InPbAsI2 (P-6m2)

InPbAsI2 was derived from YPbPI2 (P-6m2; itself a randomly generated crystal) by replacing P by As, then replacing Y by In.

Structure relaxed by rVV10 in a DFT program. Relaxed separately: r2SCAN+rVV10.

Computing times, on virtual CPUs of a shared Intel Xeon (Granite Rapids) server
Method | k-points | One run
rVV10 | 9×9×3 | 71 s on 1 CPU
r2SCAN+rVV10 | 9×9×3 | 47 s on 1 CPU
HSE06 | 5×5×2 | 4.1 min on 1 CPU
One run is the wall time to compute the 5-atom cell from scratch, at fixed geometry with those k-points, plus any analysis of its bands, orbitals and charges, which differs between methods.

A machine-learned potential finds that this structure, once disturbed, distorts and gains at least 58 meV per atom. The density of states is a broadened average over interpolated bands, and can be 20% or more from the value at the Fermi level itself. The formation energy's elemental references include the I2 molecule. The geometry comes from the rVV10 functional, which tends to make lattice constants too large, by up to about 3%.

The crystal is hexagonal (P-6m2). Its primitive cell in POSCAR format:
InPbAsI2
1.0
4.4492 0 0
-2.2246 3.8531 0
0 0 12.3248
As In I Pb
1 1 2 1
Direct
0.6667 0.3333 0
0 0 0
0.6667 0.3333 0.6696
0.6667 0.3333 0.3304
0.3333 0.6667 0.5

At 0 K, rVV10 finds it unstable, with imaginary vibration at the zone centre (down to 103i cm⁻¹).

Property | Method and value
Formation energy (eV/atom) | rVV10 gives −0.407, r2SCAN+rVV10 gives −0.463
Volume per atom (Å³) | rVV10 gives 42.26, r2SCAN+rVV10 gives 41.39
Density of states at E_F (states/eV per atom) | rVV10 gives 0.12, r2SCAN+rVV10 gives 0.04
Highest phonon at Γ (cm⁻¹) | rVV10 gives 238

It has no band gap in rVV10, and the states at the Fermi level are mainly As p.